Relaxed point defects in AlGa2N3 (I-4m2)

Each is one defect in a periodic cell, named by the atoms that it adds and removes. Nearby atoms may have rearranged, and its site needn't be the most stable one. Unless it was free, the lattice is the bulk crystal's, which may come from another functional.

N in place of one Al atom (Al12Ga26N40, charge +1, atomic moments summing to 0.8 μB), loosely relaxed in r2SCAN:
78
Lattice="-7.882 1.5764 -6.6699 -1.5764 -7.882 -6.6699 -7.882 1.5764 6.6699" pbc="T T T"
N -9.463 -4.727 -9.991
Ga -6.315 -6.304 -8.877
Ga -9.468 -3.138 -8.851
N -7.878 -6.3 -7.716
N -4.72 -6.306 -7.735
N -11.052 -3.157 -7.718
N -7.885 -3.12 -7.715
N -7.881 0.168 -7.481
Al -14.26 -4.746 -6.737
Al -11.076 -4.73 -6.671
Al -7.893 -4.722 -6.671
Al -4.727 -4.731 -6.683
Al -11.052 -1.582 -6.671
Al -7.881 -1.597 -6.604
N -7.882 1.332 -6.523
N -16.061 -4.832 -5.755
N -9.161 1.475 -5.757
N -12.703 -4.735 -5.641
N -9.485 -4.734 -5.635
N -6.307 -4.734 -5.636
N -3.143 -4.724 -5.628
N -12.632 -1.566 -5.629
N -9.473 -1.595 -5.625
N -6.288 -1.598 -5.625
Ga -6.29 -6.312 -4.496
Ga -3.078 -6.303 -4.52
Ga -15.848 -3.152 -4.52
Ga -9.477 -3.173 -4.474
Ga -6.294 -3.174 -4.476
Ga -12.65 -3.15 -4.498
Ga -3.136 -3.145 -4.458
Ga -9.419 -0.059 -4.461
Ga -6.344 -0.062 -4.458
Ga -12.612 0.009 -4.476
N -7.877 -6.303 -3.352
N -4.685 -6.338 -3.397
N -14.249 -3.174 -3.388
N -11.074 -3.139 -3.377
N -7.878 -3.137 -3.369
N -11.016 0.012 -3.371
N -4.751 0.006 -3.358
N -4.721 -3.164 -3.338
N -1.545 -3.114 -3.292
N -14.203 0.037 -3.306
N -7.882 -0.006 -3.311
Ga -4.723 -4.752 -2.222
Ga -11.029 -4.707 -2.222
Ga -7.898 -4.714 -2.222
Ga -14.204 -1.581 -2.218
Ga -11.035 -1.578 -2.222
Ga -7.884 -1.593 -2.188
Ga -4.737 -1.584 -2.21
Ga -1.578 -1.512 -2.17
Ga -14.182 1.633 -2.174
Ga -11.019 1.57 -2.217
Ga -7.884 1.576 -2.178
N -9.463 -4.562 -1.178
N -6.318 -4.743 -1.073
N -12.617 -1.588 -1.078
N -6.299 -1.581 -1.054
N -3.149 -1.585 -1.059
N -9.467 -1.547 -1.066
N -12.609 1.559 -1.066
N -9.468 1.582 -1.047
Al -3.086 -0.007 -0.065
Al -6.313 -3.16 -0.017
Al -9.463 -3.127 -0.029
Al -12.601 -0.02 -0.013
Al -9.449 0.005 -0.005
Al -6.273 -0.003 -0.009
N -7.893 -3.153 1.036
N -11.028 -0.01 1.043
N -7.859 -0.006 1.036
N -4.651 -0.005 1.025
Ga -7.876 -1.57 2.196
Ga -11.05 1.57 2.182
Ga -7.881 1.572 2.18
N -9.46 1.586 3.319

N in place of one Al atom (Al12Ga26N40, charge -1, atomic moments summing to 0.7 μB), loosely relaxed in r2SCAN:
78
Lattice="-7.882 1.5764 -6.6699 -1.5764 -7.882 -6.6699 -7.882 1.5764 6.6699" pbc="T T T"
N -9.449 -4.74 -10.018
Ga -6.312 -6.316 -8.879
Ga -9.453 -3.162 -8.879
N -7.903 -0.155 -7.805
N -7.892 -6.327 -7.733
N -4.74 -6.339 -7.709
N -11.028 -3.162 -7.73
N -7.889 -3.208 -7.718
Al -14.166 -4.699 -6.753
Al -7.893 -4.761 -6.673
Al -4.733 -4.757 -6.661
Al -11.039 -4.738 -6.686
Al -11.033 -1.583 -6.686
Al -7.914 -1.583 -6.706
N -15.818 -4.539 -5.791
N -9.473 -4.752 -5.622
N -12.63 -4.726 -5.634
N -6.317 -4.749 -5.626
N -3.152 -4.745 -5.638
N -12.586 -1.598 -5.611
N -9.477 -1.623 -5.616
N -6.33 -1.568 -5.646
N -9.717 1.51 -5.504
Ga -6.412 0.059 -4.586
Ga -3.125 -6.38 -4.541
Ga -6.295 -6.339 -4.478
Ga -9.468 -3.181 -4.468
Ga -6.317 -3.152 -4.5
Ga -3.155 -3.168 -4.497
Ga -12.606 -0.013 -4.461
Ga -9.506 -0.019 -4.496
Ga -12.581 -3.171 -4.448
Ga -15.744 -3.066 -4.443
N -1.598 -3.179 -3.365
N -4.739 -3.147 -3.375
N -7.908 -0.003 -3.364
N -4.796 0.038 -3.42
N -7.877 -6.327 -3.342
N -4.727 -6.303 -3.333
N -14.164 -3.155 -3.325
N -11.004 -3.23 -3.263
N -7.887 -3.176 -3.335
N -11.059 -0.061 -3.288
N -14.169 -0.018 -3.334
Ga -4.757 -1.561 -2.256
Ga -7.8 -4.768 -2.222
Ga -4.694 -4.723 -2.237
Ga -14.19 -1.571 -2.179
Ga -11.04 -1.618 -2.157
Ga -7.889 -1.584 -2.214
Ga -1.561 -1.607 -2.163
Ga -14.243 1.562 -2.16
Ga -11.04 1.562 -2.221
Ga -7.891 1.57 -2.219
Ga -10.999 -4.832 -2.099
N -6.252 -4.693 -1.075
N -6.312 -1.573 -1.075
N -3.206 -1.594 -1.087
N -12.611 1.579 -1.054
N -9.461 1.565 -1.059
N -12.622 -1.594 -1.02
N -9.445 -1.601 -1.031
N -9.283 -4.781 -0.946
Al -6.27 -3.134 -0.004
Al -12.624 0.006 -0.006
Al -9.467 -0.005 -0.004
Al -6.34 -0.01 -0.008
Al -3.205 -0.047 0.01
Al -9.413 -3.153 0.079
N -9.166 -5.417 0.392
N -11.043 0 1.037
N -7.904 0.007 1.048
N -4.802 -0.026 1.044
N -7.817 -3.092 1.068
Ga -7.868 -1.542 2.228
Ga -11.045 1.576 2.187
Ga -7.889 1.567 2.21
N -9.471 1.555 3.345

N in place of one Al atom (Al12Ga26N40, charge -3, atomic moments summing to 0.8 μB), loosely relaxed in r2SCAN:
78
Lattice="-7.882 1.5764 -6.6699 -1.5764 -7.882 -6.6699 -7.882 1.5764 6.6699" pbc="T T T"
N -9.427 -4.715 -9.981
Ga -9.433 -6.307 -8.879
Ga -9.442 -3.147 -8.868
Ga -6.24 -6.327 -8.85
N -8.031 -0.053 -7.804
N -4.664 -6.364 -7.716
N -7.857 -6.31 -7.719
N -11.015 -3.155 -7.721
N -7.876 -3.132 -7.703
Al -4.689 -4.793 -6.686
Al -14.187 -4.698 -6.654
Al -11.009 -4.715 -6.674
Al -7.858 -4.731 -6.68
Al -11.064 -1.602 -6.652
Al -7.936 -1.547 -6.65
N -6.279 -4.751 -5.652
N -6.316 -1.544 -5.67
N -12.567 -4.707 -5.64
N -9.43 -4.723 -5.636
N -3.129 -4.734 -5.63
N -12.623 -1.583 -5.588
N -9.491 -1.571 -5.598
N -15.592 -4.715 -5.533
N -9.676 1.569 -5.314
Ga -9.441 -6.299 -4.481
Ga -6.26 -6.348 -4.506
Ga -3.123 -6.307 -4.454
Ga -15.75 -3.185 -4.496
Ga -3.171 -3.157 -4.526
Ga -6.292 -3.139 -4.549
Ga -12.594 0.019 -4.458
Ga -6.317 0.06 -4.511
Ga -12.594 -3.162 -4.433
Ga -9.464 -3.159 -4.445
Ga -9.467 0.002 -4.409
N -7.858 -6.276 -3.353
N -4.739 -3.155 -3.387
N -1.603 -3.193 -3.394
N -7.823 -3.107 -3.417
N -4.738 -6.266 -3.299
N -11.029 -3.199 -3.321
N -14.166 -3.141 -3.286
N -14.189 0.039 -3.29
N -11.066 -0.048 -3.26
N -7.861 -0.015 -3.31
N -4.724 -0.021 -3.323
Ga -1.756 -1.614 -2.297
Ga -7.822 -4.675 -2.213
Ga -4.718 -4.704 -2.197
Ga -14.169 -1.563 -2.177
Ga -11.027 -1.642 -2.164
Ga -7.909 -1.598 -2.191
Ga -4.805 -1.601 -2.219
Ga -11.031 1.583 -2.209
Ga -14.221 1.66 -2.151
Ga -10.846 -4.905 -2.053
N -9.3 -4.317 -1.237
N -3.281 -1.705 -1.095
N -9.439 1.608 -1.053
N -6.255 -4.699 -1.044
N -12.608 -1.599 -1.01
N -6.342 -1.59 -1.041
N -9.46 -1.481 -1.02
N -12.603 1.601 -1.049
N -0.934 -0.441 -0.841
Al -2.892 -0.124 -0.071
Al -6.308 -3.153 0.024
Al -9.408 -3.093 0.008
Al -12.616 0.019 -0.025
Al -6.277 -0.01 -0.004
Al -9.452 0.052 0.005
N -11.047 0.023 1.029
N -7.865 0.012 1.041
N -4.707 -0.033 1.012
N -7.852 -3.121 1.095
Ga -7.861 -1.557 2.214
Ga -11.056 1.611 2.173
N -9.469 1.547 3.248

Ga in place of one N atom (Al13Ga27N38, charge +2, atomic moments summing to 1.4 μB), relaxed in r2SCAN:
78
Lattice="-7.882 1.5764 -6.6699 -1.5764 -7.882 -6.6699 -7.882 1.5764 6.6699" pbc="T T T"
Ga -9.46 -4.729 -9.951
Ga -6.306 -6.328 -8.865
Ga -9.511 -2.825 -8.613
N -4.735 -6.301 -7.723
N -7.865 -3.132 -7.68
N -7.818 -6.356 -7.63
N -11.103 -3.105 -7.63
Al -14.137 -4.771 -6.734
Al -4.782 -4.692 -6.733
Al -11.031 -4.728 -6.648
Al -7.888 -4.733 -6.648
Al -11.064 -1.523 -6.604
Al -7.86 -1.541 -6.627
N -15.724 -4.805 -5.702
N -3.195 -4.656 -5.702
N -12.614 -4.732 -5.622
N -9.459 -4.731 -5.623
N -6.306 -4.729 -5.622
N -12.635 -1.563 -5.589
N -9.455 -1.565 -5.613
N -6.289 -1.58 -5.613
Ga -3.442 -6.257 -4.751
Ga -15.477 -3.203 -4.751
Ga -6.352 -6.304 -4.479
Ga -12.569 -3.157 -4.479
Ga -9.453 -3.155 -4.474
Ga -6.306 -3.159 -4.473
Ga -3.177 -3.137 -4.467
Ga -9.461 -0.002 -4.461
Ga -6.285 -0.019 -4.468
Ga -12.613 -0.002 -4.436
N -7.893 -6.314 -3.33
N -4.726 -6.302 -3.335
N -14.194 -3.16 -3.334
N -7.881 -3.181 -3.34
N -4.734 -3.158 -3.333
N -11.027 -3.148 -3.331
N -1.589 -3.095 -3.336
N -7.872 -0.06 -3.337
N -14.204 0.002 -3.335
N -11.021 -0.005 -3.336
N -4.728 0 -3.334
Ga -11.035 -4.718 -2.196
Ga -7.886 -4.745 -2.195
Ga -4.732 -4.712 -2.195
Ga -14.204 -1.556 -2.212
Ga -11.034 -1.573 -2.199
Ga -7.883 -1.647 -2.187
Ga -4.731 -1.578 -2.209
Ga -1.577 -1.506 -2.187
Ga -14.19 1.571 -2.198
Ga -11.018 1.552 -2.213
Ga -7.834 1.248 -1.945
N -6.303 -4.738 -1.052
N -12.632 -1.558 -1.086
N -9.459 -1.576 -1.051
N -6.298 -1.578 -1.053
N -3.163 -1.578 -1.053
N -15.766 1.574 -1.051
N -12.591 1.554 -1.087
N -9.461 -4.731 -1.044
N -9.477 1.552 -1.008
Al -9.466 -3.151 -0.026
Al -6.273 -3.145 -0.032
Al -12.612 -0.002 -0.013
Al -9.482 -0.038 0.043
Al -3.189 -0.011 -0.033
Al -6.28 -0.055 0.066
N -7.873 -3.132 1.012
N -1.589 -0.023 1.011
N -11.053 -0.001 1.057
N -7.888 -0.014 1.058
N -4.708 -0.016 1.082
Ga -7.883 -1.578 2.21
Ga -11.039 1.579 2.195
Ga -7.889 1.576 2.196
N -9.463 1.602 3.327
Al -7.877 1.573 6.645

Ga in place of one N atom (Al13Ga27N38, charge +4), loosely relaxed in r2SCAN:
78
Lattice="-7.882 1.5764 -6.6699 -1.5764 -7.882 -6.6699 -7.882 1.5764 6.6699" pbc="T T T"
Ga -10.708 -4.732 -9.122
Ga -6.269 -6.314 -8.864
Ga -9.309 -2.799 -8.722
N -11.033 -3.226 -7.767
N -7.826 -6.319 -7.674
N -4.721 -6.309 -7.709
N -7.825 -3.135 -7.676
Al -14.182 -4.738 -6.675
Al -4.767 -4.7 -6.72
Al -7.88 -4.726 -6.642
Al -11.04 -1.558 -6.648
Al -7.853 -1.537 -6.619
Al -11.045 -4.733 -6.513
N -3.165 -4.673 -5.669
N -9.468 1.525 -5.667
N -15.779 -4.737 -5.611
N -12.638 -4.728 -5.595
N -9.445 -4.729 -5.601
N -6.295 -4.734 -5.614
N -12.615 -1.6 -5.632
N -9.462 -1.59 -5.629
N -6.29 -1.575 -5.607
Ga -3.375 -6.302 -4.826
Ga -15.568 -3.149 -4.613
Ga -6.355 -6.309 -4.502
Ga -12.597 -3.148 -4.455
Ga -9.458 -3.15 -4.453
Ga -6.321 -3.15 -4.482
Ga -3.17 -3.125 -4.481
Ga -12.617 -0.027 -4.479
Ga -9.474 -0.023 -4.477
Ga -6.271 -0.018 -4.475
N -4.738 -3.129 -3.353
N -1.573 -3.092 -3.37
N -7.875 -0.06 -3.369
N -7.865 -6.316 -3.325
N -4.665 -6.307 -3.291
N -11.039 -3.155 -3.328
N -7.881 -3.178 -3.337
N -14.21 -3.145 -3.308
N -14.192 0.003 -3.348
N -11.038 -0.03 -3.349
N -4.728 0.009 -3.324
Ga -11.031 -4.722 -2.194
Ga -7.911 -4.741 -2.199
Ga -4.862 -4.614 -2.198
Ga -11.031 -1.595 -2.195
Ga -7.878 -1.648 -2.19
Ga -4.741 -1.563 -2.203
Ga -14.157 -1.547 -2.205
Ga -1.577 -1.505 -2.19
Ga -11.17 1.458 -2.199
Ga -14.211 1.567 -2.202
Ga -7.733 1.221 -2.049
N -12.609 -1.558 -1.063
N -9.451 -1.56 -1.059
N -3.162 -1.609 -1.069
N -9.46 1.643 -1.097
N -9.464 -4.726 -1.04
N -6.338 -4.729 -1.031
N -6.307 -1.575 -1.043
N -15.768 1.571 -1.049
N -12.645 1.57 -1.034
Al -9.455 -3.14 -0.029
Al -6.304 -3.142 -0.003
Al -12.616 -0.008 0.012
Al -9.46 -0.027 0.023
Al -6.276 -0.035 0.047
Al -3.185 -0.035 -0.048
N -11.029 0.02 1.04
N -7.878 0.02 1.035
N -7.902 -3.139 1.058
N -4.702 -0.014 1.071
Ga -7.864 -1.546 2.181
Ga -11.038 1.571 2.22
Ga -7.873 1.575 2.215
N -9.452 1.597 3.331
Al -7.874 1.573 6.644

Ga in place of one N atom (Al13Ga27N38, charge -2), loosely relaxed in r2SCAN:
78
Lattice="-7.882 1.5764 -6.6699 -1.5764 -7.882 -6.6699 -7.882 1.5764 6.6699" pbc="T T T"
Al -9.473 -6.292 -13.302
Ga -9.476 -4.729 -9.994
Ga -6.345 -6.29 -8.872
Ga -9.469 -2.966 -8.716
N -4.758 -6.295 -7.717
N -7.9 0.019 -7.695
N -7.829 -6.374 -7.612
N -11.118 -3.086 -7.612
N -7.827 -3.083 -7.612
Al -14.16 -4.761 -6.706
Al -11.036 -4.731 -6.687
Al -7.911 -4.728 -6.688
Al -4.787 -4.699 -6.705
Al -11.054 -1.527 -6.626
Al -7.866 -1.532 -6.614
N -15.713 -4.798 -5.707
N -3.235 -4.663 -5.707
N -12.609 -4.729 -5.625
N -9.473 -4.729 -5.627
N -6.339 -4.731 -5.624
N -12.616 -1.55 -5.589
N -9.462 -1.564 -5.602
N -6.295 -1.564 -5.582
Ga -3.357 -6.309 -4.598
Ga -15.593 -3.153 -4.598
Ga -6.405 -6.307 -4.478
Ga -12.544 -3.153 -4.479
Ga -9.439 -3.153 -4.477
Ga -6.31 -3.164 -4.471
Ga -3.163 -3.183 -4.444
Ga -12.625 -0.001 -4.427
Ga -9.457 0.024 -4.448
Ga -6.326 0.027 -4.446
N -7.962 -6.325 -3.323
N -4.888 -6.307 -3.336
N -14.061 -3.151 -3.336
N -7.879 -3.216 -3.327
N -4.744 -3.167 -3.328
N -10.988 -3.133 -3.323
N -1.593 -3.012 -3.312
N -7.894 -0.141 -3.313
N -14.215 0.001 -3.322
N -11.035 0 -3.322
N -4.744 0.013 -3.329
Ga -7.897 -4.765 -2.173
Ga -11.05 -4.693 -2.172
Ga -4.72 -4.745 -2.201
Ga -7.895 -1.66 -2.171
Ga -14.227 -1.581 -2.204
Ga -11.038 -1.566 -2.178
Ga -4.745 -1.577 -2.223
Ga -1.594 -1.492 -2.171
Ga -14.216 1.567 -2.179
Ga -11.024 1.582 -2.203
Ga -7.902 1.389 -2.047
N -12.638 -1.551 -1.067
N -6.293 -1.586 -1.06
N -3.197 -1.567 -1.06
N -12.616 1.55 -1.069
N -9.474 -4.73 -1.023
N -6.307 -4.74 -1.046
N -9.472 -1.597 -1.025
N -9.544 1.506 -0.94
Al -9.474 -3.168 0.039
Al -6.27 -3.149 -0.023
Al -12.626 0 0.012
Al -6.317 -0.05 0.044
Al -3.219 -0.004 -0.024
Al -9.503 -0.046 0.056
N -7.828 -3.085 0.963
N -1.661 -0.069 0.961
N -11.074 -0.016 1.089
N -7.908 -0.014 1.068
N -4.754 -0.027 1.081
Ga -7.913 -1.601 2.223
Ga -11.06 1.586 2.198
Ga -7.934 1.577 2.193
N -9.492 1.64 3.343

Ga in place of one N atom (Al13Ga27N38, charge +3, atomic moments summing to 0.7 μB), loosely relaxed in r2SCAN:
78
Lattice="-7.882 1.5764 -6.6699 -1.5764 -7.882 -6.6699 -7.882 1.5764 6.6699" pbc="T T T"
Ga -10.607 -4.696 -9.211
Ga -6.267 -6.328 -8.855
Ga -9.366 -2.779 -8.757
N -7.815 -6.343 -7.668
N -4.712 -6.309 -7.703
N -11.065 -3.191 -7.707
N -7.859 -3.134 -7.7
Al -14.183 -4.741 -6.666
Al -7.893 -4.736 -6.665
Al -4.777 -4.69 -6.731
Al -11.05 -1.557 -6.628
Al -7.863 -1.548 -6.628
Al -11.046 -4.729 -6.54
N -3.18 -4.651 -5.688
N -9.465 1.535 -5.654
N -15.774 -4.759 -5.612
N -12.637 -4.73 -5.591
N -9.448 -4.732 -5.605
N -6.305 -4.738 -5.626
N -12.625 -1.591 -5.608
N -9.462 -1.585 -5.624
N -6.287 -1.597 -5.625
Ga -3.396 -6.274 -4.836
Ga -6.358 -6.312 -4.501
Ga -15.643 -3.201 -4.529
Ga -12.602 -3.151 -4.451
Ga -9.455 -3.154 -4.458
Ga -6.32 -3.162 -4.481
Ga -3.166 -3.11 -4.484
Ga -12.617 -0.019 -4.461
Ga -9.459 -0.025 -4.463
Ga -6.272 -0.047 -4.483
N -1.576 -3.023 -3.373
N -7.861 -0.134 -3.372
N -7.87 -6.32 -3.325
N -4.672 -6.311 -3.297
N -14.2 -3.159 -3.298
N -7.88 -3.197 -3.336
N -11.034 -3.147 -3.328
N -4.736 -3.141 -3.349
N -14.198 0.005 -3.342
N -11.031 -0.02 -3.342
N -4.726 -0.009 -3.322
Ga -11.025 -4.708 -2.191
Ga -7.903 -4.749 -2.193
Ga -4.839 -4.634 -2.181
Ga -7.874 -1.661 -2.183
Ga -14.178 -1.552 -2.209
Ga -11.027 -1.587 -2.194
Ga -4.743 -1.579 -2.191
Ga -1.578 -1.482 -2.181
Ga -7.672 1.299 -2.188
Ga -11.129 1.48 -2.188
Ga -14.207 1.567 -2.197
N -12.617 -1.555 -1.077
N -9.448 -1.564 -1.052
N -3.162 -1.602 -1.055
N -9.446 1.656 -1.104
N -9.46 -4.726 -1.032
N -6.338 -4.735 -1.023
N -6.31 -1.6 -1.025
N -15.768 1.575 -1.043
N -12.636 1.574 -1.04
Al -6.316 -3.163 0.028
Al -9.455 -3.139 -0.017
Al -12.61 -0.007 -0.002
Al -9.443 0 -0.004
Al -6.284 -0.039 0.038
Al -3.186 -0.034 -0.036
N -11.023 0.028 1.023
N -7.877 0.016 1.035
N -7.92 -3.171 1.099
N -4.707 -0.017 1.073
Ga -7.873 -1.545 2.185
Ga -11.034 1.57 2.216
Ga -7.877 1.574 2.209
N -9.452 1.617 3.335
Al -7.869 1.572 6.655

Ga in place of one N atom (Al13Ga27N38, charge +1, atomic moments summing to 2.2 μB), relaxed in r2SCAN:
78
Lattice="-7.882 1.5764 -6.6699 -1.5764 -7.882 -6.6699 -7.882 1.5764 6.6699" pbc="T T T"
Ga -9.459 -4.732 -10.004
Ga -6.304 -6.313 -8.872
Ga -9.458 -2.864 -8.659
N -7.84 -6.345 -7.66
N -4.736 -6.302 -7.72
N -11.08 -3.117 -7.661
N -7.837 -3.115 -7.662
Al -14.15 -4.758 -6.715
Al -11.031 -4.733 -6.666
Al -7.889 -4.729 -6.666
Al -4.77 -4.704 -6.713
Al -11.049 -1.536 -6.631
Al -7.854 -1.539 -6.625
N -15.726 -4.776 -5.677
N -3.193 -4.686 -5.676
N -12.606 -4.729 -5.628
N -9.46 -4.73 -5.633
N -6.314 -4.732 -5.627
N -12.615 -1.564 -5.605
N -9.452 -1.573 -5.619
N -6.288 -1.573 -5.601
Ga -3.445 -6.306 -4.678
Ga -15.472 -3.155 -4.678
Ga -6.383 -6.306 -4.482
Ga -12.54 -3.154 -4.483
Ga -9.439 -3.158 -4.478
Ga -6.302 -3.161 -4.474
Ga -3.167 -3.152 -4.461
Ga -9.465 -0.005 -4.466
Ga -6.293 -0.003 -4.462
Ga -12.613 -0.002 -4.448
N -7.923 -6.317 -3.329
N -4.815 -6.309 -3.333
N -14.106 -3.154 -3.331
N -7.873 -3.19 -3.338
N -4.732 -3.162 -3.335
N -10.999 -3.144 -3.33
N -1.578 -3.072 -3.335
N -7.882 -0.084 -3.337
N -14.198 0 -3.333
N -11.027 -0.003 -3.334
N -4.729 0.007 -3.335
Ga -7.887 -4.75 -2.19
Ga -11.033 -4.71 -2.191
Ga -4.732 -4.727 -2.204
Ga -7.884 -1.651 -2.185
Ga -14.185 -1.564 -2.206
Ga -11.029 -1.573 -2.194
Ga -4.731 -1.577 -2.219
Ga -1.576 -1.503 -2.186
Ga -14.197 1.571 -2.194
Ga -11.04 1.56 -2.206
Ga -7.884 1.282 -1.989
N -6.301 -4.735 -1.051
N -12.617 -1.561 -1.066
N -6.293 -1.575 -1.063
N -3.167 -1.58 -1.064
N -12.608 1.557 -1.068
N -9.46 -4.731 -1.037
N -9.46 -1.586 -1.041
N -9.505 1.535 -0.992
N -15.767 1.582 -1.04
Al -9.458 -6.301 -0.002
Al -9.462 -3.16 -0.002
Al -6.266 -3.141 -0.036
Al -12.612 -0.002 0
Al -9.488 -0.041 0.045
Al -6.294 -0.043 0.041
Al -3.195 -0.015 -0.036
N -7.846 -3.111 0.993
N -1.615 -0.045 0.993
N -11.055 -0.008 1.069
N -7.891 -0.006 1.052
N -4.727 -0.015 1.067
Ga -7.878 -1.575 2.204
Ga -11.042 1.583 2.193
Ga -7.904 1.58 2.191
N -9.47 1.613 3.33

Ga in place of one N atom (Al13Ga27N38, charge -1, atomic moments summing to 0.8 μB), loosely relaxed in r2SCAN:
78
Lattice="-7.882 1.5764 -6.6699 -1.5764 -7.882 -6.6699 -7.882 1.5764 6.6699" pbc="T T T"
Al -9.473 -6.302 -13.323
Ga -9.475 -4.728 -9.985
Ga -6.335 -6.303 -8.866
Ga -9.533 -2.954 -8.671
N -4.753 -6.297 -7.717
N -7.902 0.009 -7.704
N -7.807 -6.377 -7.59
N -11.14 -3.081 -7.589
N -7.857 -3.102 -7.637
Al -14.153 -4.768 -6.718
Al -11.042 -4.729 -6.669
Al -7.905 -4.729 -6.669
Al -4.796 -4.693 -6.718
Al -11.067 -1.518 -6.605
Al -7.875 -1.541 -6.624
N -15.714 -4.824 -5.726
N -3.235 -4.636 -5.728
N -12.616 -4.733 -5.618
N -9.474 -4.728 -5.622
N -6.332 -4.726 -5.619
N -12.632 -1.552 -5.576
N -9.464 -1.559 -5.599
N -6.301 -1.574 -5.595
Ga -3.356 -6.245 -4.655
Ga -15.593 -3.217 -4.652
Ga -6.383 -6.305 -4.473
Ga -12.566 -3.155 -4.472
Ga -9.449 -3.151 -4.471
Ga -6.311 -3.16 -4.468
Ga -3.169 -3.164 -4.455
Ga -6.321 0.007 -4.454
Ga -12.626 -0.001 -4.419
Ga -9.458 0.024 -4.447
N -7.94 -6.319 -3.323
N -4.831 -6.301 -3.341
N -14.118 -3.159 -3.339
N -7.883 -3.198 -3.327
N -4.742 -3.161 -3.326
N -11.008 -3.14 -3.323
N -1.601 -3.052 -3.311
N -7.889 -0.1 -3.31
N -14.221 0.001 -3.322
N -11.031 -0.001 -3.322
N -4.747 0.006 -3.328
Ga -7.897 -4.755 -2.178
Ga -11.048 -4.704 -2.177
Ga -4.729 -4.734 -2.195
Ga -14.235 -1.577 -2.209
Ga -11.042 -1.568 -2.182
Ga -7.893 -1.644 -2.174
Ga -4.744 -1.577 -2.208
Ga -1.596 -1.508 -2.176
Ga -14.212 1.569 -2.183
Ga -11.016 1.577 -2.208
Ga -7.836 1.378 -2.001
N -12.649 -1.551 -1.079
N -12.604 1.55 -1.081
N -9.473 -4.73 -1.027
N -6.312 -4.74 -1.046
N -9.47 -1.587 -1.034
N -6.299 -1.588 -1.048
N -3.189 -1.566 -1.048
N -9.512 1.526 -0.967
Al -9.474 -3.158 0.018
Al -6.281 -3.153 -0.013
Al -12.626 0 0
Al -9.496 -0.036 0.046
Al -3.209 -0.001 -0.014
Al -6.304 -0.058 0.065
N -7.85 -3.114 0.99
N -1.64 -0.041 0.987
N -11.07 -0.006 1.075
N -7.907 -0.018 1.071
N -4.739 -0.027 1.094
Ga -7.913 -1.6 2.223
Ga -11.059 1.582 2.202
Ga -7.922 1.576 2.197
N -9.487 1.623 3.342

Al in place of one N atom (Al14Ga26N38, charge +2), loosely relaxed in r2SCAN:
78
Lattice="-7.882 1.5764 -6.6699 -1.5764 -7.882 -6.6699 -7.882 1.5764 6.6699" pbc="T T T"
Ga -9.004 -6.325 -9.186
Ga -6.225 -6.318 -8.852
Al -11.008 -4.683 -8.933
Ga -9.397 -2.957 -8.945
N -7.901 -3.162 -7.766
N -7.799 -6.336 -7.686
N -4.686 -6.32 -7.693
N -11.112 -3.222 -7.704
N -7.903 -0.001 -7.714
Al -17.317 -4.732 -6.67
Al -14.178 -4.747 -6.669
Al -7.885 -4.746 -6.687
Al -4.756 -4.715 -6.707
Al -7.893 -1.577 -6.681
Al -11.05 -1.575 -6.645
Al -11.039 -4.725 -6.456
N -15.739 -4.802 -5.668
N -3.171 -4.644 -5.682
N -6.31 -1.625 -5.661
N -12.639 -4.735 -5.574
N -9.424 -4.729 -5.588
N -6.304 -4.739 -5.622
N -12.62 -1.598 -5.617
N -9.465 -1.59 -5.634
N -9.433 1.597 -5.588
Ga -3.196 -6.198 -4.647
Ga -6.351 -6.31 -4.485
Ga -6.327 -3.158 -4.491
Ga -3.152 -3.095 -4.505
Ga -6.275 -0.066 -4.521
Ga -12.623 -0.025 -4.479
Ga -9.438 -0.016 -4.463
Ga -15.719 -3.345 -4.371
Ga -12.582 -3.144 -4.445
Ga -9.427 -3.141 -4.447
N -4.734 -3.102 -3.361
N -1.577 -3.032 -3.38
N -11.034 -0.052 -3.355
N -7.85 -0.105 -3.374
N -7.882 -6.315 -3.316
N -4.743 -6.3 -3.251
N -14.104 -3.161 -3.299
N -11.001 -3.162 -3.329
N -7.863 -3.175 -3.319
N -14.196 0.006 -3.344
N -4.73 -0.015 -3.324
Ga -11.014 -4.722 -2.187
Ga -7.923 -4.74 -2.188
Ga -4.925 -4.553 -2.182
Ga -14.167 -1.573 -2.222
Ga -11.017 -1.613 -2.187
Ga -7.861 -1.606 -2.18
Ga -4.744 -1.556 -2.163
Ga -1.587 -1.51 -2.179
Ga -11.195 1.423 -2.207
Ga -14.226 1.566 -2.196
N -12.609 -1.573 -1.068
N -9.448 1.719 -1.147
N -9.462 -4.723 -1.024
N -6.369 -4.725 -1.005
N -9.436 -1.557 -1.045
N -6.312 -1.611 -0.998
N -3.155 -1.588 -1.028
N -12.653 1.554 -1.038
Al -9.421 0.045 -0.053
Al -9.439 -3.14 0.005
Al -12.615 -0.023 -0.006
Al -6.287 -0.014 0.015
Al -3.148 -0.007 0.017
Al -6.351 -3.177 0.078
N -11.012 0.045 0.998
N -7.877 0.022 1.026
N -4.708 -0.009 1.077
N -7.932 -3.232 1.161
Ga -7.874 -1.56 2.173
Ga -11.04 1.563 2.222
Ga -7.874 1.564 2.217
N -9.454 1.602 3.337
